Relaxed structures from a DFT study of interstitial H near the interface of amorphous Al2O3 on amorphous In3GaZn2O8

They can include metastable forms and reference structures, such as a clean host or a free molecule. Learned potentials proposed many of the starting structures, and made any amorphous part.

A periodic cell (Al52Ga10HIn30O158Zn20, charge -1), relaxed in HSE06:
271
Lattice="11 0 0 0 11 0 0 0 26.1985" pbc="T T T"
O 7.551 9.468 0.241
O 0.337 10.06 0.204
In 8.253 3.527 0.391
O 5.544 7.19 0.622
In 2.591 3.747 0.661
Zn 6.947 0.229 0.802
Zn 3.609 0.335 0.771
O 9.254 5.165 1.033
Ga 5.751 5.305 1.048
O 6 3.192 1.135
In 3.472 7.464 1.094
O 1.319 7.712 1.133
In 9.395 9.09 1.071
O 3.88 5.221 1.415
In 0.11 6.01 1.413
Zn 0.065 2.4 1.616
O 9.191 2.258 1.704
O 3.279 9.669 1.747
O 3.309 2.027 1.92
Zn 1.341 9.715 1.952
O 1.064 3.957 2.27
O 5.875 0.125 2.425
O 9.479 7.486 2.389
O 0.876 0.784 2.579
O 8.871 10.496 2.57
O 6.544 5.667 2.749
Zn 8.484 5.721 2.737
In 5.372 2.123 2.77
O 3.915 7.258 3.147
Zn 4.138 5.168 3.426
Ga 10.333 0.072 3.514
Ga 2.36 1.53 3.484
Zn 8.884 2.702 3.538
O 0.582 6.484 3.596
O 0.263 9.43 3.634
In 4.262 9.428 3.586
O 7.171 1.957 3.95
O 9.456 4.482 4.028
Ga 10.217 7.721 4.101
O 4.753 3.501 4.17
O 6.141 8.925 4.194
In 7.266 10.695 4.155
O 3.539 0.335 4.287
In 0.663 4.418 4.31
Zn 2.321 7.082 4.298
O 10.044 1.473 4.61
In 6.445 6.896 4.585
O 2.678 5.247 4.833
O 1.782 2.567 4.893
O 8.553 7.135 4.974
O 2.93 8.689 5.221
Zn 1.179 9.481 5.404
In 6.311 2.882 5.617
O 8.844 10.17 5.571
O 6.877 4.994 5.674
O 10.843 8.083 5.878
Zn 4.344 0.497 6.046
O 6.366 0.491 5.99
In 8.977 4.95 6.07
O 5.136 6.899 6.226
In 3.106 3.885 6.254
O 0.132 4.862 6.278
In 9.162 1.044 6.488
Zn 1.161 1.592 6.545
O 4.516 2.384 6.604
O 8.106 2.94 6.749
In 8.896 8.397 6.816
O 1.126 10.658 6.884
Zn 0.373 6.573 7.075
In 3.892 8.236 7.101
Zn 5.864 5.466 7.307
O 10.582 2.116 7.446
O 9.353 6.404 7.63
O 4.341 10.254 7.57
O 2.131 2.802 7.778
O 1.775 7.762 7.858
O 7.169 8.695 7.899
In 6.461 10.727 7.992
O 4.163 4.698 8.058
Ga 0.928 9.471 8.247
O 8.378 0.53 8.387
In 4.014 2.485 8.705
O 10.176 9.128 8.787
O 5.981 1.708 8.924
In 7.796 2.792 8.857
O 6.827 4.822 8.896
In 0.343 3.011 9.117
O 4.399 7.971 9.164
Zn 8.638 5.597 9.257
O 9.438 3.864 9.729
Zn 2.205 7.519 9.819
In 6.542 8.069 9.796
O 1.847 9.599 9.848
O 3.344 0.95 9.914
In 4.006 10.012 9.874
In 4.71 5.22 10.029
O 6.125 10.1 10.122
In 9.28 0.113 10.199
O 10.953 1.236 10.223
O 1.723 3.853 10.39
O 8.46 7.202 10.406
Ga 10.09 8.088 10.361
Zn 1.608 0.443 10.639
O 0.449 6.933 10.637
O 4.523 3.258 10.699
O 8.022 1.727 10.846
Zn 5.956 1.596 10.884
O 3.144 6.364 11.03
O 5.951 6.472 11.097
O 9.812 9.544 11.538
Ga 2.889 2.954 11.6
In 1.296 5.405 11.878
In 9.136 3.007 11.987
O 3.786 9.502 12.028
Zn 7.786 6.493 12.193
O 2.066 1.438 12.255
In 4.46 7.403 12.338
O 10.808 3.981 12.515
O 5.675 1.108 12.641
O 7.989 4.641 12.723
O 2.849 4.317 12.809
O 6.242 8.404 12.765
Zn 5.629 10.25 12.832
O 10.034 1.444 13.34
Ga 9.926 9.018 13.339
O 8.73 7.615 13.527
Ga 0.864 1.492 13.617
In 2.511 9.46 13.676
O 0.633 8.444 13.774
O 0.775 5.744 14.01
O 3.385 7.545 14.038
H 3.928 2.23 14.096
Ga 5.626 2.132 14.189
Al 10.962 4.238 14.241
O 5.658 4.052 14.3
Al 7.419 4.226 14.336
O 7.612 2.445 14.449
Zn 3.699 4.047 14.446
O 1.41 10.998 14.544
In 7.137 8.438 14.649
O 6.342 10.346 14.738
O 1.013 2.926 14.769
O 9.426 9.981 14.854
Al 0.736 7.141 14.985
In 9.079 1.147 15.209
O 9.557 4.439 15.317
O 7.341 5.697 15.446
O 3.059 9.379 15.764
O 10.203 7.301 15.91
Al 3.628 7.611 15.882
O 4.02 5.772 15.973
O 5.617 7.648 15.976
O 5.367 1.578 16.059
Al 9 5.997 16.072
O 1.901 6.888 16.246
Al 6.194 0.046 16.314
Al 9.75 9.013 16.335
Al 1.825 10.546 16.257
O 3.037 3.517 16.372
Al 5.739 5.818 16.393
Al 1.245 2.648 16.55
O 10.412 2.073 16.683
Al 2.424 5.215 16.736
O 8.079 8.463 16.667
O 7.878 0.384 16.819
O 2.069 1.142 16.907
O 0.297 9.752 16.942
Al 4.581 2.845 17.022
O 0.695 4.336 17.07
Al 9.791 3.64 17.293
O 5.734 4.185 17.277
O 5.518 9.844 17.431
Al 6.52 8.256 17.515
O 8.916 5.228 17.671
O 8.056 2.93 17.789
O 3.842 7.772 17.896
O 6.607 6.408 17.997
Al 7.267 4.489 18.137
Al 7.921 1.28 18.336
Al 4.086 9.424 18.347
O 2.596 10.282 18.267
O 4.19 2.046 18.517
O 2.549 5.331 18.493
Al 2.541 1.146 18.74
Al 0.836 9.651 18.675
O 1.436 2.591 18.814
Al 2.691 6.993 18.971
O 10.215 3.531 19.145
Al 1.085 4.399 19.061
O 6.478 0.661 19.181
O 1.314 8.038 19.186
O 6.8 8.556 19.273
O 10.142 9.133 19.272
O 9.319 0.937 19.375
Al 10.878 1.897 19.522
O 0.047 5.799 19.464
O 0.766 0.236 19.565
Al 7.197 6.832 19.711
O 7.473 4.765 19.898
Al 9.428 5.074 19.894
Al 10.645 7.478 19.915
Al 5.067 1.577 20.002
O 8.91 6.843 20.043
O 4.522 9.406 20.152
Al 6.368 10.04 20.276
Al 9.475 10.403 20.255
O 3.322 0.919 20.452
O 3.417 6.826 20.57
O 1.822 4.346 20.914
O 5.918 6.431 20.901
O 5.891 2.874 20.998
O 7.962 10.245 21.058
O 0.429 1.935 21.273
Al 6.13 4.675 21.329
Al 4.816 7.815 21.298
Al 0.945 0.224 21.449
O 5.562 0.406 21.396
Al 3.774 10.508 21.491
O 9.817 4.667 21.6
Al 2.925 5.53 21.647
O 0.124 7.472 21.631
O 2.057 9.85 21.561
O 10.397 10.447 21.737
O 6.146 8.834 21.985
Al 1.354 3.128 22.087
O 4.34 4.611 22.232
Al 6.499 1.719 22.311
Al 1.677 8.18 22.387
Al 0.081 5.781 22.489
O 3.605 8.303 22.591
Al 7.54 9.615 22.643
O 8.156 2.324 22.697
O 7.164 4.876 22.846
O 1.855 6.332 22.8
O 2.734 2.446 23.029
Al 8.819 4.143 22.97
O 0.602 4.069 23.329
O 3.962 10.942 23.297
O 0.996 0.439 23.439
Al 10.43 10.021 23.423
Al 4.125 3.42 23.522
O 8.954 8.928 23.461
O 7.016 0.11 23.564
O 5.566 2.401 23.699
O 9.774 5.908 23.733
Al 2.629 0.88 23.88
O 0.719 8.829 23.862
O 4.977 6.46 24.115
Al 6.523 5.782 24.241
Al 4.111 7.927 24.215
Al 8.535 1.531 24.256
Al 5.397 10.819 24.335
Al 9.215 7.402 24.394
O 9.812 0.335 24.563
O 9.33 3.38 24.603
O 7.523 7.139 24.832
O 5.349 9.12 24.82
Al 0.068 3.829 24.964
Al 0.517 0.595 25.349
O 3.999 3.392 25.308
O 2.786 8.055 25.35
O 2.335 0.611 25.555
O 7.45 1.798 25.645
Al 5.671 2.576 25.595
O 6.59 4.65 25.6
Al 0.985 8.411 25.617
O 5.179 0.762 25.829
O 10.228 7.777 25.779
Al 6.511 8.224 25.814
O 0.436 2.311 25.853
O 1.016 4.919 25.978

A periodic cell (Al52Ga10HIn30O158Zn20, charge -1), relaxed in HSE06:
271
Lattice="11 0 0 0 11 0 0 0 26.1985" pbc="T T T"
O 7.551 9.486 0.235
O 0.329 10.058 0.204
In 8.238 3.528 0.411
In 2.599 3.778 0.66
O 5.575 7.251 0.69
Zn 6.927 0.228 0.8
Zn 3.58 0.344 0.775
O 5.993 3.167 1.122
O 9.274 5.146 1.075
Ga 5.769 5.364 1.053
In 3.481 7.488 1.107
O 1.317 7.72 1.146
In 9.391 9.096 1.06
O 3.898 5.249 1.422
In 0.108 6.024 1.382
Zn 0.068 2.439 1.594
O 9.198 2.26 1.718
O 3.27 9.684 1.764
O 3.312 2.042 1.931
Zn 1.33 9.704 1.945
O 1.073 3.993 2.264
O 5.873 0.129 2.449
O 9.464 7.51 2.408
O 0.875 0.814 2.569
O 8.871 10.496 2.587
Zn 8.491 5.737 2.744
In 5.373 2.135 2.775
O 6.546 5.666 2.779
O 3.928 7.281 3.164
Zn 4.153 5.183 3.423
Ga 10.344 0.104 3.486
Ga 2.357 1.545 3.481
Zn 8.895 2.713 3.548
O 0.582 6.515 3.614
O 0.266 9.456 3.643
In 4.277 9.454 3.587
O 7.177 1.97 3.959
O 9.459 4.493 4.045
Ga 10.216 7.749 4.111
O 4.751 3.511 4.187
O 6.145 8.946 4.227
In 7.277 10.709 4.163
O 3.523 0.348 4.304
In 0.665 4.452 4.304
Zn 2.326 7.109 4.295
O 10.043 1.47 4.628
In 6.448 6.915 4.591
O 2.688 5.274 4.833
O 1.778 2.59 4.889
O 8.556 7.148 5.006
O 2.948 8.704 5.241
Zn 1.194 9.503 5.393
In 6.322 2.893 5.625
O 8.812 10.178 5.627
O 6.876 5.003 5.691
O 10.844 8.114 5.897
O 6.362 0.514 6.009
Zn 4.342 0.516 6.051
In 8.98 4.98 6.071
In 3.121 3.892 6.225
O 0.134 4.873 6.288
O 5.183 6.946 6.272
In 9.161 1.053 6.503
Zn 1.164 1.612 6.533
O 4.522 2.402 6.616
O 8.12 2.955 6.768
In 8.888 8.41 6.847
O 1.163 10.675 6.879
Zn 0.385 6.591 7.064
In 3.902 8.259 7.12
Zn 5.875 5.479 7.317
O 10.6 2.062 7.5
O 9.357 6.418 7.649
O 4.337 10.287 7.598
O 2.128 2.843 7.763
O 1.792 7.774 7.869
O 7.19 8.752 7.99
In 6.457 10.768 8.013
O 4.177 4.722 8.072
Ga 0.933 9.481 8.227
O 8.373 0.576 8.428
In 4.012 2.536 8.702
O 10.186 9.144 8.788
O 5.971 1.732 8.943
In 7.793 2.796 8.871
O 6.83 4.834 8.927
In 0.367 3.022 9.124
O 4.391 8.022 9.212
Zn 8.642 5.609 9.267
O 9.442 3.858 9.742
Zn 2.247 7.532 9.823
O 1.828 9.648 9.838
In 3.967 10.087 9.846
O 3.294 1.037 9.941
In 6.554 8.152 9.885
In 4.787 5.238 10.034
In 9.27 0.129 10.223
O 6.077 10.18 10.184
O 10.905 1.314 10.338
O 1.772 3.815 10.41
O 8.492 7.217 10.419
Ga 10.131 8.091 10.353
O 0.499 6.947 10.649
Zn 1.561 0.459 10.669
O 4.577 3.285 10.704
Zn 5.946 1.683 10.936
O 7.976 1.72 10.922
O 3.183 6.341 11.037
O 5.989 6.508 11.139
O 9.832 9.553 11.531
Ga 2.954 2.884 11.588
In 1.381 5.384 11.874
In 9.215 2.998 11.952
O 3.704 9.525 11.999
Zn 7.851 6.463 12.181
O 2.115 1.397 12.296
In 4.467 7.474 12.3
O 10.836 4.032 12.505
O 5.319 1.213 12.671
O 7.971 4.604 12.665
O 6.216 8.554 12.697
Zn 5.504 10.332 12.73
O 2.89 4.203 12.855
O 10.077 1.465 13.343
Ga 9.911 9.025 13.328
O 8.676 7.653 13.508
Ga 0.9 1.494 13.638
In 2.462 9.446 13.669
O 0.6 8.43 13.786
O 0.881 5.751 13.997
O 3.392 7.53 13.999
Ga 5.892 1.947 14.231
O 5.593 3.799 14.174
Al 7.333 4.194 14.24
Al 0.05 4.253 14.227
O 7.701 2.432 14.384
Zn 3.796 4.407 14.453
O 1.409 0 14.57
In 7.099 8.565 14.591
O 6.35 10.534 14.638
O 1.079 2.932 14.768
O 9.414 9.999 14.834
Al 0.718 7.127 14.999
In 9.177 1.165 15.238
O 9.667 4.486 15.301
O 7.301 5.639 15.328
O 3.067 9.378 15.718
Al 3.657 7.634 15.848
O 4.06 5.767 15.912
O 10.156 7.277 15.89
O 5.621 7.668 15.865
O 5.239 1.555 15.973
Al 8.935 5.966 16.03
O 1.929 6.882 16.223
Al 6.149 0.054 16.292
Al 9.74 8.999 16.305
Al 1.857 10.541 16.281
O 3.081 3.515 16.381
Al 5.793 5.843 16.42
Al 1.314 2.644 16.563
O 8.037 8.561 16.608
O 7.816 0.51 16.748
O 10.496 2.069 16.654
Al 2.432 5.21 16.721
O 2.138 1.139 16.92
O 0.302 9.716 16.882
H 8.271 3.054 16.987
O 0.735 4.355 17.039
Al 4.584 2.812 17.086
Al 9.891 3.718 17.137
O 5.777 4.166 17.151
O 5.462 9.805 17.305
Al 6.504 8.275 17.49
O 8.834 5.191 17.621
O 6.547 6.5 17.905
O 3.855 7.774 17.854
Al 7.313 4.1 18.117
O 2.588 10.241 18.252
Al 7.828 1.107 18.391
Al 4.103 9.423 18.35
O 2.612 5.329 18.467
O 4.207 1.925 18.611
Al 0.8 9.597 18.62
O 6.879 2.516 18.729
Al 2.482 1.123 18.798
O 1.374 2.619 18.767
Al 2.712 7 18.943
O 9.951 3.433 19.004
O 6.499 0.219 19.122
Al 1.197 4.404 19.091
O 1.276 7.966 19.091
O 10.124 9.086 19.226
O 9.271 0.855 19.326
O 6.759 8.499 19.265
O 0.691 0.236 19.373
Al 10.773 1.892 19.445
O 0.036 5.69 19.432
Al 7.17 6.745 19.618
Al 5.612 1.72 19.763
O 7.433 4.814 19.814
Al 9.374 5.029 19.823
O 8.906 6.811 19.942
Al 10.627 7.413 19.859
O 4.472 9.401 20.155
Al 6.358 9.914 20.331
Al 9.474 10.347 20.25
O 3.39 6.807 20.549
O 2.785 0.88 20.633
O 1.859 4.298 20.885
O 5.91 6.439 20.898
O 5.94 2.93 21.108
O 7.975 10.208 21.091
Al 1.093 0.222 21.208
O 0.345 1.923 21.186
O 5.454 0.528 21.261
Al 4.779 7.803 21.297
Al 6.14 4.703 21.353
Al 3.735 10.594 21.423
O 9.761 4.651 21.549
O 2.052 9.721 21.533
O 0.109 7.416 21.571
O 10.508 10.452 21.64
Al 2.914 5.517 21.653
Al 1.328 3.058 22.035
O 6.111 8.868 21.971
O 4.328 4.642 22.275
Al 6.44 1.71 22.365
Al 0.038 5.75 22.441
Al 1.658 8.129 22.368
O 3.595 8.158 22.625
O 8.126 2.321 22.73
Al 7.538 9.613 22.669
O 1.801 6.273 22.785
O 7.168 4.901 22.872
Al 8.805 4.129 22.951
O 2.699 2.46 23.065
O 0.535 4.012 23.263
Al 10.514 10.095 23.344
O 3.938 10.922 23.255
O 8.998 8.978 23.44
O 6.911 0.101 23.511
O 0.974 0.41 23.474
Al 4.099 3.434 23.544
O 5.528 2.402 23.747
O 9.765 5.917 23.705
O 0.701 8.789 23.845
Al 2.605 0.863 23.855
Al 4.101 7.868 24.244
Al 8.58 1.594 24.285
Al 6.564 5.799 24.278
O 4.987 6.413 24.262
Al 5.342 10.781 24.323
Al 9.251 7.442 24.352
O 9.804 0.352 24.551
O 9.321 3.391 24.617
O 7.543 7.201 24.795
O 5.324 9.094 24.82
Al 0.076 3.82 24.929
Al 0.514 0.595 25.34
O 3.999 3.401 25.339
O 2.776 8.044 25.372
O 2.341 0.612 25.547
O 7.442 1.788 25.648
Al 5.637 2.515 25.612
Al 0.975 8.407 25.603
O 6.676 4.737 25.683
O 5.164 0.718 25.835
O 0.433 2.313 25.846
O 10.23 7.755 25.791
Al 6.515 8.237 25.81
O 1.018 4.917 25.947
